Relaxed structures from a DFT study of these cases:
- the reaction Al* + F* + HBr(g) → AlBr* + HF(g) at a top Al atom (originally bonded to 3 F and 3 O) on fluorinated α-Al2O3(0001), with 10.2 F per nm²
- the reaction AlBr* + 2 F* → Al vacancy + AlF2Br(g) at a top Al atom (originally bonded to 3 F and 3 O) on fluorinated α-Al2O3(0001), with 10.2 F per nm²
- the reaction Al* + 3 F* → Al vacancy + AlF3(g) at a top Al atom (originally bonded to 3 F and 3 O) on fluorinated α-Al2O3(0001), with 10.2 F per nm²
- the reaction Al* + 3 F* + HBr(g) → Al vacancy + AlF2Br(g) + HF(g) at a top Al atom (originally bonded to 3 F and 3 O) on fluorinated α-Al2O3(0001), with 10.2 F per nm²
- gaseous AlF2Br
- the reaction Al* + F* + SiBr4(g) → AlBr* + SiFBr3(g) at a top Al atom (originally bonded to 3 F and 3 O) on fluorinated α-Al2O3(0001), with 10.2 F per nm²
- the reaction Al* + 3 F* + SiBr4(g) → Al vacancy + AlF2Br(g) + SiFBr3(g) at a top Al atom (originally bonded to 3 F and 3 O) on fluorinated α-Al2O3(0001), with 10.2 F per nm²
- a top Al atom (originally bonded to 3 F and 3 O) carrying 1 Br (the surface has 1 F fewer) on fluorinated α-Al2O3(0001), with 10.2 F per nm²

They can include metastable forms and reference structures, such as a clean host or a free molecule. Learned potentials proposed many of the starting structures, and made any amorphous part.

A slab (Al56F28O70), relaxed in r2SCAN+rVV10 with the first 42 atoms held:
154
Lattice="12.5758 0 0 -6.2879 10.891 0 0 0 30" pbc="T T F"
F 8.126 1.446 6.001
F 3.639 3.002 6.001
F -0.848 4.56 6
F 7.23 6.113 6.001
F 2.74 7.672 6
F -1.755 9.225 6
F 6.331 10.783 6
Al 0.031 0.167 7.603
Al 8.114 1.724 7.604
Al 3.624 3.28 7.603
Al -0.867 4.836 7.604
Al 7.217 6.391 7.604
Al 2.726 7.947 7.604
Al -1.766 9.503 7.603
F 8.436 0.029 8.319
F 3.944 1.584 8.319
F -0.547 3.14 8.318
F 7.538 4.697 8.318
F 3.046 6.253 8.318
F -1.445 7.808 8.318
F 6.639 9.364 8.318
O 11.106 0.622 8.385
O 1.325 1.072 8.357
O 6.614 2.178 8.385
O 9.409 2.628 8.357
O 2.123 3.734 8.385
O 4.918 4.184 8.357
O -2.368 5.29 8.385
O 0.427 5.74 8.357
O 5.716 6.846 8.385
O -4.065 7.295 8.357
O 1.225 8.402 8.385
O 4.02 8.852 8.357
O -3.267 9.957 8.384
O -0.472 10.407 8.357
Al 5.508 1.033 9.221
Al 1.017 2.589 9.221
Al 9.102 4.145 9.221
Al 4.61 5.701 9.221
Al 0.118 7.257 9.221
Al -4.372 8.813 9.221
Al 3.712 10.369 9.221
Al 2.668 0.476 9.543
Al 10.751 2.03 9.536
Al 6.246 3.582 9.547
Al 1.769 5.134 9.547
Al -2.728 6.693 9.54
Al 5.358 8.246 9.541
Al 0.869 9.807 9.537
O 4.297 0.105 10.47
O 6.817 0.517 10.482
O 9.612 0.904 10.467
O -0.206 1.671 10.459
O 2.323 2.083 10.489
O 5.118 2.451 10.475
O 7.875 3.234 10.457
O 10.41 3.65 10.486
O 0.628 4.013 10.473
O 3.385 4.781 10.464
O 5.918 5.195 10.48
O 8.712 5.573 10.48
O -1.109 6.336 10.468
O 1.422 6.755 10.488
O 4.222 7.125 10.469
O 6.992 7.885 10.472
O -3.065 8.301 10.489
O -0.265 8.684 10.472
O 2.498 9.44 10.467
O 5.02 9.861 10.484
O -4.753 10.236 10.465
Al 0.027 0.016 11.279
Al 8.081 1.576 11.275
Al 3.604 3.125 11.335
Al -0.879 4.682 11.298
Al 7.183 6.227 11.307
Al 2.716 7.777 11.304
Al -1.78 9.348 11.284
Al 5.369 1.044 11.848
Al 0.903 2.602 11.834
Al 8.947 4.178 11.81
Al 4.46 5.691 11.828
Al 0.006 7.249 11.811
Al -4.49 8.797 11.82
Al 3.589 10.351 11.795
O 8.381 0.136 12.639
O 11.183 0.497 12.611
O 1.072 0.95 12.643
O 6.688 2.04 12.634
O 9.18 2.528 12.593
O 4.694 4.057 12.618
O 0.196 5.607 12.624
O 5.769 6.734 12.62
O -1.496 7.925 12.644
O 1.288 8.302 12.633
O 3.802 8.708 12.65
O 6.572 9.463 12.625
O -3.193 9.845 12.613
O 3.854 1.668 12.658
O -0.631 3.225 12.661
O 2.187 3.61 12.65
O 7.455 4.805 12.689
O -2.33 5.153 12.694
O 2.956 6.364 12.667
O 8.314 7.133 12.668
O -0.676 10.283 12.698
Al 10.75 2.082 13.423
Al 0.96 9.887 13.534
Al 2.676 0.546 13.561
Al 6.242 3.653 13.634
Al -2.622 6.812 13.572
Al 5.441 8.329 13.564
Al 1.814 5.203 13.659
Al 8.038 1.586 13.868
Al -0.925 4.67 13.909
Al 7.074 6.233 13.903
Al 2.605 7.787 13.906
Al -1.875 9.334 13.876
Al 6.217 10.842 13.881
Al 3.5 3.091 13.966
F 6.993 0.392 14.696
O 9.632 1.177 14.742
F 5.074 2.723 14.714
O 7.636 3.076 14.74
F 0.588 4.281 14.737
O 6.793 7.772 14.728
O -3.003 8.224 14.717
O 5.063 9.724 14.703
F -2.247 10.807 14.723
O 2.44 1.928 14.769
O 10.548 3.475 14.802
O 3.188 4.654 14.774
O 5.981 5.129 14.763
O -1.326 6.194 14.771
O 1.477 6.699 14.751
F 4.158 7.242 14.818
F -0.325 8.835 14.81
O 2.296 9.339 14.788
O -4.831 10.506 14.864
O -0.413 1.409 14.982
F 8.629 5.605 15.026
Al 3.591 10.374 15.327
Al 8.938 3.917 15.428
Al 4.471 5.537 15.531
Al -0.031 7.11 15.519
Al -4.526 8.787 15.457
Al 1.234 1.267 15.81
Al 10.804 2.01 16.141
F 10.341 0.307 16.835
F 9.323 3.007 16.855
F 4.464 5.796 17.144
F -0.07 7.377 17.128
F -4.512 8.75 17.095
F -0.695 2.652 17.225
F 1.459 1.02 17.402

A slab (Al56F28O70), relaxed in r2SCAN+rVV10 with the first 42 atoms held:
154
Lattice="12.5758 0 0 -6.2879 10.891 0 0 0 30" pbc="T T F"
F 8.126 1.446 6.001
F 3.639 3.002 6.001
F -0.848 4.56 6
F 7.23 6.113 6.001
F 2.74 7.672 6
F -1.755 9.225 6
F 6.331 10.783 6
Al 0.031 0.167 7.603
Al 8.114 1.724 7.604
Al 3.624 3.28 7.603
Al -0.867 4.836 7.604
Al 7.217 6.391 7.604
Al 2.726 7.947 7.604
Al -1.766 9.503 7.603
F 8.436 0.029 8.319
F 3.944 1.584 8.319
F -0.547 3.14 8.318
F 7.538 4.697 8.318
F 3.046 6.253 8.318
F -1.445 7.808 8.318
F 6.639 9.364 8.318
O 11.106 0.622 8.385
O 1.325 1.072 8.357
O 6.614 2.178 8.385
O 9.409 2.628 8.357
O 2.123 3.734 8.385
O 4.918 4.184 8.357
O -2.368 5.29 8.385
O 0.427 5.74 8.357
O 5.716 6.846 8.385
O -4.065 7.295 8.357
O 1.225 8.402 8.385
O 4.02 8.852 8.357
O -3.267 9.957 8.384
O -0.472 10.407 8.357
Al 5.508 1.033 9.221
Al 1.017 2.589 9.221
Al 9.102 4.145 9.221
Al 4.61 5.701 9.221
Al 0.118 7.257 9.221
Al -4.372 8.813 9.221
Al 3.712 10.369 9.221
Al 2.665 0.473 9.548
Al 10.752 2.026 9.536
Al 6.245 3.581 9.548
Al 1.771 5.135 9.541
Al -2.73 6.695 9.54
Al 5.363 8.251 9.54
Al 0.866 9.807 9.539
O 4.298 0.109 10.47
O 6.816 0.516 10.481
O 9.609 0.905 10.467
O -0.208 1.672 10.461
O 2.322 2.087 10.486
O 5.116 2.452 10.478
O 7.872 3.233 10.461
O 10.406 3.646 10.486
O 0.627 4.016 10.466
O 3.388 4.784 10.459
O 5.922 5.197 10.483
O 8.712 5.571 10.482
O -1.102 6.329 10.476
O 1.421 6.753 10.495
O 4.226 7.128 10.465
O 6.995 7.885 10.466
O -3.06 8.296 10.485
O -0.265 8.682 10.475
O 2.496 9.44 10.469
O 5.015 9.863 10.48
O -4.753 10.235 10.464
Al 0.024 0.008 11.308
Al 8.075 1.571 11.272
Al 3.602 3.123 11.328
Al -0.88 4.673 11.282
Al 7.189 6.24 11.309
Al 2.724 7.785 11.298
Al -1.787 9.35 11.29
Al 0.905 2.589 11.819
Al 8.938 4.176 11.811
Al 4.482 5.693 11.814
Al 0.008 7.25 11.811
Al -4.488 8.813 11.829
Al 3.596 10.355 11.797
Al 5.344 1.043 11.862
O 8.379 0.134 12.643
O 11.18 0.49 12.613
O 1.063 0.958 12.632
O 6.678 2.04 12.64
O 9.177 2.525 12.599
O 2.172 3.635 12.625
O 4.689 4.057 12.613
O 2.975 6.377 12.646
O 5.771 6.738 12.616
O -1.482 7.918 12.649
O 1.293 8.296 12.638
O 6.56 9.467 12.602
O -3.171 9.839 12.602
O 3.832 1.667 12.678
O -0.632 3.242 12.655
O 7.454 4.801 12.703
O -2.334 5.162 12.686
O 0.209 5.587 12.654
O 8.314 7.136 12.67
O 3.804 8.716 12.662
O -0.671 10.283 12.702
Al 10.767 2.065 13.399
Al 0.955 9.885 13.531
Al 6.23 3.649 13.639
Al 1.862 5.233 13.572
Al -2.622 6.825 13.568
Al 5.463 8.361 13.56
Al 2.616 0.536 13.666
Al 8.026 1.584 13.863
Al 3.494 3.076 13.945
Al -0.964 4.668 13.883
Al 7.056 6.233 13.906
Al 2.613 7.788 13.907
Al -1.889 9.351 13.879
Al -6.284 10.886 13.957
F 6.995 0.385 14.701
O 9.611 1.166 14.749
O 2.321 1.995 14.719
F 5.054 2.725 14.722
O 3.161 4.652 14.743
O 1.471 6.663 14.725
O 6.781 7.761 14.733
O -2.975 8.206 14.728
O 5.086 9.757 14.72
O -4.773 10.4 14.747
F -2.231 10.833 14.733
O 7.619 3.063 14.761
O 10.501 3.494 14.788
O 5.96 5.122 14.762
O -1.314 6.17 14.774
F 4.14 7.239 14.824
F -0.318 8.833 14.809
O 2.293 9.327 14.802
O -0.44 1.544 14.882
F 0.529 4.122 14.858
F 8.609 5.612 15.053
Al 3.594 10.359 15.319
Al 8.906 3.932 15.433
Al -4.521 8.793 15.436
Al 4.445 5.528 15.527
Al -0.027 7.117 15.499
Al 0.992 2.509 15.755
Al 10.734 1.991 16.056
F 10.379 0.338 16.826
F 9.366 3.008 16.863
F -0.566 2.662 16.989
F 1.852 3.003 17.078
F 4.444 5.816 17.135
F -0.044 7.358 17.113
F -4.521 8.737 17.082

A slab (Al56BrF27O70), relaxed in r2SCAN+rVV10 with the first 42 atoms held:
154
Lattice="12.5758 0 0 -6.2879 10.891 0 0 0 30" pbc="T T F"
F 8.126 1.446 6.001
F 3.639 3.002 6.001
F -0.848 4.56 6
F 7.23 6.113 6.001
F 2.74 7.672 6
F -1.755 9.225 6
F 6.331 10.783 6
Al 0.031 0.167 7.603
Al 8.114 1.724 7.604
Al 3.624 3.28 7.603
Al -0.867 4.836 7.604
Al 7.217 6.391 7.604
Al 2.726 7.947 7.604
Al -1.766 9.503 7.603
F 8.436 0.029 8.319
F 3.944 1.584 8.319
F -0.547 3.14 8.318
F 7.538 4.697 8.318
F 3.046 6.253 8.318
F -1.445 7.808 8.318
F 6.639 9.364 8.318
O 11.106 0.622 8.385
O 1.325 1.072 8.357
O 6.614 2.178 8.385
O 9.409 2.628 8.357
O 2.123 3.734 8.385
O 4.918 4.184 8.357
O -2.368 5.29 8.385
O 0.427 5.74 8.357
O 5.716 6.846 8.385
O -4.065 7.295 8.357
O 1.225 8.402 8.385
O 4.02 8.852 8.357
O -3.267 9.957 8.384
O -0.472 10.407 8.357
Al 5.508 1.033 9.221
Al 1.017 2.589 9.221
Al 9.102 4.145 9.221
Al 4.61 5.701 9.221
Al 0.118 7.257 9.221
Al -4.372 8.813 9.221
Al 3.712 10.369 9.221
Al 2.662 0.47 9.542
Al 10.747 2.026 9.542
Al 6.256 3.581 9.543
Al 1.764 5.138 9.543
Al -2.727 6.693 9.543
Al 5.357 8.249 9.543
Al 0.866 9.805 9.543
O 4.289 0.11 10.467
O 6.813 0.526 10.487
O 9.61 0.9 10.467
O -0.203 1.666 10.468
O 2.321 2.082 10.487
O 5.118 2.456 10.466
O 7.882 3.222 10.467
O 10.406 3.638 10.487
O 0.627 4.012 10.467
O 3.39 4.778 10.467
O 5.915 5.194 10.488
O 8.712 5.568 10.467
O -1.101 6.333 10.468
O 1.424 6.749 10.488
O 4.22 7.123 10.467
O 6.984 7.889 10.468
O -3.068 8.305 10.488
O -0.271 8.679 10.467
O 2.493 9.445 10.468
O 5.017 9.861 10.488
O -4.763 10.235 10.467
Al 0.015 0.01 11.295
Al 8.099 1.566 11.295
Al 3.608 3.122 11.295
Al -0.884 4.677 11.295
Al 7.201 6.233 11.296
Al 2.709 7.789 11.296
Al -1.782 9.345 11.295
Al 5.375 1.03 11.821
Al 0.884 2.586 11.82
Al 8.968 4.142 11.821
Al 4.477 5.698 11.821
Al -0.014 7.254 11.821
Al -4.505 8.81 11.821
Al 3.579 10.365 11.821
O 11.153 0.515 12.629
O 1.102 0.93 12.649
O 3.863 1.696 12.647
O 6.663 2.071 12.625
O 9.187 2.486 12.648
O 2.17 3.627 12.628
O 4.695 4.042 12.648
O -2.322 5.183 12.629
O 0.203 5.597 12.649
O 5.763 6.739 12.629
O 1.272 8.294 12.629
O -3.22 9.85 12.628
O -0.695 10.264 12.646
O 8.356 0.139 12.651
O -0.627 3.251 12.651
O 7.457 4.807 12.651
O 2.966 6.363 12.652
O 8.288 7.153 12.65
O -1.525 7.919 12.651
O 3.797 8.709 12.65
O 6.559 9.475 12.652
Al 2.729 0.571 13.579
Al 10.811 2.126 13.58
Al 6.319 3.68 13.58
Al 1.829 5.237 13.581
Al -2.661 6.795 13.58
Al 5.423 8.349 13.581
Al 0.93 9.906 13.579
Al 12.459 0.007 13.89
Al 7.965 1.562 13.889
Al 3.477 3.117 13.889
Al -1.016 4.674 13.89
Al 7.068 6.229 13.891
Al 2.577 7.785 13.891
Al -1.913 9.343 13.889
O 6.853 0.422 14.728
O 2.367 1.977 14.732
O 10.451 3.534 14.734
O 5.96 5.088 14.734
O 1.468 6.645 14.735
O -3.022 8.202 14.734
O 5.061 9.757 14.734
F 9.532 1.014 14.804
O -0.424 1.522 14.762
F 5.046 2.566 14.79
O 7.661 3.078 14.759
F 0.55 4.126 14.803
O 3.169 4.632 14.761
F 8.634 5.68 14.806
O -1.322 6.19 14.762
F 4.143 7.235 14.807
O 6.763 7.746 14.762
F -0.348 8.793 14.802
O 2.27 9.302 14.762
F -4.839 10.349 14.804
O -2.216 10.862 14.757
Al 5.361 0.865 15.543
Al 0.868 2.43 15.517
Al 8.951 3.984 15.517
Al 4.461 5.537 15.519
Al -0.031 7.098 15.517
Al -4.521 8.654 15.517
Al 3.561 10.211 15.517
F 0.854 2.701 17.121
F 8.931 4.247 17.123
F 4.445 5.798 17.125
F -0.048 7.371 17.122
F -4.537 8.921 17.122
F 3.544 10.48 17.121
Br 5.348 1.188 17.729

A slab (Al56BrF27O70), relaxed in r2SCAN+rVV10 with the first 42 atoms held:
154
Lattice="12.5758 0 0 -6.2879 10.891 0 0 0 30" pbc="T T F"
F 8.126 1.446 6.001
F 3.639 3.002 6.001
F -0.848 4.56 6
F 7.23 6.113 6.001
F 2.74 7.672 6
F -1.755 9.225 6
F 6.331 10.783 6
Al 0.031 0.167 7.603
Al 8.114 1.724 7.604
Al 3.624 3.28 7.603
Al -0.867 4.836 7.604
Al 7.217 6.391 7.604
Al 2.726 7.947 7.604
Al -1.766 9.503 7.603
F 8.436 0.029 8.319
F 3.944 1.584 8.319
F -0.547 3.14 8.318
F 7.538 4.697 8.318
F 3.046 6.253 8.318
F -1.445 7.808 8.318
F 6.639 9.364 8.318
O 11.106 0.622 8.385
O 1.325 1.072 8.357
O 6.614 2.178 8.385
O 9.409 2.628 8.357
O 2.123 3.734 8.385
O 4.918 4.184 8.357
O -2.368 5.29 8.385
O 0.427 5.74 8.357
O 5.716 6.846 8.385
O -4.065 7.295 8.357
O 1.225 8.402 8.385
O 4.02 8.852 8.357
O -3.267 9.957 8.384
O -0.472 10.407 8.357
Al 5.508 1.033 9.221
Al 1.017 2.589 9.221
Al 9.102 4.145 9.221
Al 4.61 5.701 9.221
Al 0.118 7.257 9.221
Al -4.372 8.813 9.221
Al 3.712 10.369 9.221
Al 2.668 0.476 9.543
Al 10.75 2.029 9.537
Al 6.247 3.581 9.549
Al 1.769 5.135 9.545
Al -2.728 6.693 9.539
Al 5.358 8.247 9.541
Al 0.869 9.807 9.537
O 4.298 0.106 10.469
O 6.817 0.517 10.487
O 9.612 0.905 10.471
O -0.206 1.671 10.459
O 2.323 2.083 10.49
O 5.12 2.451 10.478
O 7.877 3.231 10.463
O 10.408 3.648 10.487
O 0.629 4.012 10.471
O 3.386 4.78 10.464
O 5.92 5.194 10.48
O 8.712 5.572 10.478
O -1.11 6.336 10.465
O 1.422 6.754 10.483
O 4.222 7.123 10.466
O 6.991 7.886 10.47
O -3.065 8.302 10.489
O -0.267 8.685 10.47
O 2.497 9.442 10.465
O 5.02 9.863 10.484
O -4.753 10.237 10.465
Al 0.028 0.017 11.281
Al 8.082 1.574 11.288
Al 3.604 3.123 11.336
Al -0.88 4.682 11.292
Al 7.185 6.229 11.304
Al 2.714 7.777 11.298
Al -1.781 9.35 11.283
Al 0.903 2.603 11.833
Al 8.948 4.175 11.812
Al 4.46 5.689 11.827
Al 0.002 7.249 11.806
Al -4.491 8.8 11.818
Al 3.59 10.351 11.797
Al 5.372 1.046 11.851
O 11.18 0.5 12.614
O 1.071 0.954 12.646
O 6.695 2.038 12.646
O 9.184 2.524 12.611
O 4.697 4.056 12.619
O 0.195 5.608 12.617
O 5.768 6.735 12.616
O -1.499 7.927 12.642
O 1.283 8.298 12.62
O 3.8 8.704 12.64
O 6.57 9.467 12.624
O -3.195 9.848 12.613
O 8.39 0.14 12.651
O 3.856 1.668 12.66
O -0.632 3.227 12.657
O 2.189 3.609 12.65
O 7.457 4.805 12.692
O -2.332 5.158 12.688
O 2.954 6.359 12.663
O 8.31 7.137 12.663
O -0.676 10.284 12.699
Al 10.757 2.079 13.433
Al 0.959 9.884 13.529
Al 2.674 0.549 13.563
Al 6.248 3.651 13.637
Al -2.627 6.817 13.569
Al 5.434 8.333 13.558
Al 1.815 5.199 13.657
Al 8.051 1.582 13.896
Al -0.921 4.681 13.894
Al 7.069 6.241 13.897
Al 2.598 7.779 13.893
Al -1.878 9.336 13.876
Al 6.209 10.845 13.886
Al 3.506 3.093 13.966
F 6.994 0.388 14.702
F 5.079 2.725 14.717
F 0.587 4.281 14.726
O 1.472 6.693 14.745
O 6.787 7.779 14.725
O -3.009 8.229 14.714
O 5.048 9.729 14.688
F -2.251 10.808 14.724
O 9.649 1.174 14.814
O 2.447 1.931 14.776
O 7.643 3.08 14.755
O 10.54 3.491 14.779
O 3.19 4.654 14.775
O 5.985 5.133 14.763
O -1.33 6.197 14.767
F 4.153 7.243 14.812
F -0.333 8.832 14.809
O 2.276 9.324 14.761
O -4.839 10.514 14.867
O -0.412 1.43 14.975
F 8.627 5.636 15.007
Al 3.564 10.337 15.346
Al 8.934 3.957 15.417
Al 4.473 5.542 15.53
Al -0.032 7.109 15.517
Al -4.533 8.793 15.455
Al 1.229 1.283 15.808
Al 10.866 2.147 16.141
F 9.38 3.165 16.884
F -0.563 2.886 17.095
F 4.472 5.804 17.143
F -0.07 7.378 17.125
F -4.518 8.754 17.094
F 1.388 1.015 17.406
Br 10.306 0.114 17.552

A slab (Al56BrF27O70), relaxed in r2SCAN+rVV10 with the first 42 atoms held:
154
Lattice="12.5758 0 0 -6.2879 10.891 0 0 0 30" pbc="T T F"
F 8.126 1.446 6.001
F 3.639 3.002 6.001
F -0.848 4.56 6
F 7.23 6.113 6.001
F 2.74 7.672 6
F -1.755 9.225 6
F 6.331 10.783 6
Al 0.031 0.167 7.603
Al 8.114 1.724 7.604
Al 3.624 3.28 7.603
Al -0.867 4.836 7.604
Al 7.217 6.391 7.604
Al 2.726 7.947 7.604
Al -1.766 9.503 7.603
F 8.436 0.029 8.319
F 3.944 1.584 8.319
F -0.547 3.14 8.318
F 7.538 4.697 8.318
F 3.046 6.253 8.318
F -1.445 7.808 8.318
F 6.639 9.364 8.318
O 11.106 0.622 8.385
O 1.325 1.072 8.357
O 6.614 2.178 8.385
O 9.409 2.628 8.357
O 2.123 3.734 8.385
O 4.918 4.184 8.357
O -2.368 5.29 8.385
O 0.427 5.74 8.357
O 5.716 6.846 8.385
O -4.065 7.295 8.357
O 1.225 8.402 8.385
O 4.02 8.852 8.357
O -3.267 9.957 8.384
O -0.472 10.407 8.357
Al 5.508 1.033 9.221
Al 1.017 2.589 9.221
Al 9.102 4.145 9.221
Al 4.61 5.701 9.221
Al 0.118 7.257 9.221
Al -4.372 8.813 9.221
Al 3.712 10.369 9.221
Al 2.67 0.477 9.543
Al 10.75 2.03 9.534
Al 1.769 5.134 9.547
Al -2.728 6.694 9.54
Al 5.359 8.245 9.538
Al 0.867 9.808 9.539
Al 6.245 3.58 9.55
O 4.298 0.109 10.474
O 6.816 0.518 10.488
O 9.609 0.904 10.464
O -0.207 1.674 10.453
O 2.325 2.086 10.489
O 5.119 2.451 10.484
O 7.877 3.23 10.463
O 10.41 3.65 10.488
O 0.629 4.014 10.474
O 3.385 4.781 10.466
O 5.919 5.194 10.477
O 8.715 5.571 10.48
O -1.11 6.336 10.471
O 1.42 6.756 10.489
O 4.221 7.123 10.467
O 6.993 7.883 10.464
O -3.062 8.303 10.489
O -0.266 8.686 10.476
O 2.495 9.439 10.467
O 5.019 9.856 10.472
O -4.751 10.234 10.457
Al 0.026 0.014 11.261
Al 8.082 1.573 11.282
Al 3.602 3.125 11.344
Al -0.878 4.682 11.296
Al 7.186 6.228 11.3
Al 2.716 7.774 11.303
Al -1.782 9.354 11.29
Al 0.907 2.6 11.833
Al 8.95 4.175 11.814
Al 4.459 5.688 11.826
Al 0.002 7.254 11.814
Al -4.483 8.799 11.815
Al 3.585 10.346 11.787
Al 5.364 1.051 11.861
O 8.388 0.142 12.647
O 11.18 0.478 12.579
O 1.077 0.944 12.619
O 9.197 2.526 12.608
O 4.695 4.059 12.624
O 0.194 5.611 12.627
O 5.767 6.731 12.612
O 1.285 8.308 12.64
O 3.798 8.705 12.645
O 6.57 9.453 12.601
O -3.192 9.85 12.615
O 3.848 1.671 12.679
O 6.695 2.046 12.651
O -0.634 3.232 12.662
O 2.185 3.615 12.653
O 7.454 4.805 12.685
O -2.334 5.148 12.708
O 2.954 6.365 12.667
O 8.314 7.138 12.657
O -1.497 7.929 12.652
O -0.674 10.29 12.709
Al 10.781 2.05 13.41
Al 5.442 8.326 13.547
Al 0.962 9.898 13.54
Al 2.652 0.551 13.599
Al 6.247 3.659 13.641
Al -2.632 6.82 13.582
Al 1.815 5.207 13.657
Al 6.24 10.82 13.846
Al 8.055 1.602 13.883
Al -0.927 4.675 13.906
Al 7.075 6.244 13.889
Al 2.604 7.791 13.905
Al -1.882 9.347 13.881
Al 3.492 3.09 13.98
F 7.004 0.405 14.705
F 5.077 2.735 14.727
F 0.584 4.286 14.742
O 6.79 7.782 14.711
O -3.006 8.237 14.722
O 5.071 9.719 14.683
F -2.254 10.82 14.732
O 9.635 1.18 14.772
O -0.432 1.411 14.825
O 2.396 1.956 14.785
O 7.669 3.1 14.756
O 3.189 4.661 14.779
O 5.992 5.138 14.766
O -1.33 6.194 14.774
O 1.475 6.704 14.753
F 4.156 7.245 14.813
F -0.327 8.841 14.825
O 2.304 9.344 14.798
O -4.843 10.51 14.846
O 10.56 3.473 14.868
F 8.641 5.665 14.958
Al 3.613 10.373 15.316
Al 8.942 3.998 15.445
Al 4.478 5.549 15.524
Al -0.035 7.115 15.516
Al -4.538 8.806 15.456
Al 1.173 1.364 15.876
Al 10.927 1.99 16.071
F 10.5 0.307 16.807
F -0.185 2.403 16.932
F 4.469 5.826 17.137
F -0.08 7.325 17.135
F -4.548 8.665 17.091
F 1.711 0.777 17.315
Br 9.365 3.283 17.62

A slab (Al55F25O70), relaxed in r2SCAN+rVV10 with the first 42 atoms held:
150
Lattice="12.5758 0 0 -6.2879 10.891 0 0 0 30" pbc="T T F"
F 8.126 1.446 6.001
F 3.639 3.002 6.001
F -0.848 4.56 6
F 7.23 6.113 6.001
F 2.74 7.672 6
F -1.755 9.225 6
F 6.331 10.783 6
Al 0.031 0.167 7.603
Al 8.114 1.724 7.604
Al 3.624 3.28 7.603
Al -0.867 4.836 7.604
Al 7.217 6.391 7.604
Al 2.726 7.947 7.604
Al -1.766 9.503 7.603
F 8.436 0.029 8.319
F 3.944 1.584 8.319
F -0.547 3.14 8.318
F 7.538 4.697 8.318
F 3.046 6.253 8.318
F -1.445 7.808 8.318
F 6.639 9.364 8.318
O 11.106 0.622 8.385
O 1.325 1.072 8.357
O 6.614 2.178 8.385
O 9.409 2.628 8.357
O 2.123 3.734 8.385
O 4.918 4.184 8.357
O -2.368 5.29 8.385
O 0.427 5.74 8.357
O 5.716 6.846 8.385
O -4.065 7.295 8.357
O 1.225 8.402 8.385
O 4.02 8.852 8.357
O -3.267 9.957 8.384
O -0.472 10.407 8.357
Al 5.508 1.033 9.221
Al 1.017 2.589 9.221
Al 9.102 4.145 9.221
Al 4.61 5.701 9.221
Al 0.118 7.257 9.221
Al -4.372 8.813 9.221
Al 3.712 10.369 9.221
Al 2.657 0.469 9.547
Al 10.75 2.024 9.543
Al 6.258 3.579 9.541
Al 1.758 5.137 9.541
Al -2.723 6.692 9.536
Al 5.357 8.254 9.542
Al 0.872 9.81 9.543
O 4.287 0.113 10.487
O 6.805 0.531 10.488
O 9.616 0.902 10.46
O -0.202 1.671 10.461
O 2.331 2.077 10.48
O 5.115 2.455 10.479
O 7.873 3.226 10.462
O 10.405 3.645 10.481
O 0.621 4.012 10.467
O 3.392 4.776 10.472
O 5.91 5.191 10.498
O 8.714 5.577 10.466
O -1.099 6.335 10.468
O 1.426 6.747 10.484
O 4.224 7.119 10.469
O 6.991 7.883 10.466
O -3.066 8.303 10.49
O -0.27 8.685 10.47
O 2.496 9.444 10.457
O 5.025 9.858 10.486
O -4.761 10.233 10.473
Al 0.007 0.018 11.333
Al 8.106 1.564 11.301
Al 3.597 3.116 11.264
Al -0.887 4.671 11.309
Al 7.204 6.239 11.289
Al 2.711 7.796 11.29
Al -1.783 9.344 11.291
Al 0.83 2.587 11.83
Al 8.994 4.139 11.805
Al 4.476 5.702 11.821
Al -0.01 7.243 11.809
Al -4.493 8.822 11.798
Al 3.602 10.383 11.824
Al 5.368 1.032 11.853
O 8.344 0.136 12.591
O 11.194 0.498 12.623
O 1.108 0.958 12.629
O 9.165 2.513 12.62
O 2.143 3.639 12.601
O 7.478 4.833 12.624
O -2.319 5.195 12.622
O 0.205 5.599 12.646
O 5.768 6.735 12.639
O 1.278 8.276 12.611
O 3.793 8.702 12.632
O -3.191 9.837 12.643
O 3.877 1.678 12.744
O 6.65 2.051 12.664
O -0.661 3.248 12.675
O 4.696 4.009 12.663
O 2.971 6.356 12.658
O 8.298 7.183 12.692
O -1.51 7.919 12.653
O 6.584 9.444 12.65
O -0.679 10.272 12.689
Al 6.385 3.69 13.488
Al 0.983 9.886 13.517
Al 1.807 5.256 13.577
Al -2.636 6.779 13.58
Al 5.396 8.374 13.563
Al 2.628 0.541 13.662
Al 10.735 2.057 13.725
Al 3.386 3.132 13.815
Al 8.063 1.562 13.922
Al -1.024 4.649 13.897
Al 7.066 6.21 13.896
Al 2.589 7.796 13.901
Al -1.844 9.344 13.872
Al 12.499 0.016 13.964
F 6.923 0.381 14.66
O 7.59 3.078 14.749
O 3.178 4.616 14.75
O 5.942 5.041 14.701
O -1.303 6.197 14.748
O 1.479 6.652 14.741
O 2.262 9.321 14.722
O 5.054 9.746 14.715
F -2.236 10.813 14.747
O 9.549 1.075 14.76
O -0.385 1.564 14.786
O 2.429 2.014 14.781
O 10.429 3.584 14.767
F 0.569 4.136 14.807
F 8.619 5.675 14.806
F 4.144 7.221 14.807
O 6.735 7.708 14.805
O -2.96 8.215 14.772
F -0.338 8.817 14.817
O -4.799 10.453 14.8
Al -4.547 8.795 15.045
Al 3.541 10.353 15.445
Al 0.905 2.433 15.548
Al 8.908 3.939 15.531
Al 4.461 5.535 15.495
Al -0.024 7.11 15.514
F 8.819 4.251 17.13
F 4.489 5.749 17.11
F -0.083 7.35 17.125
F 3.562 10.288 17.086
F 0.923 2.737 17.15
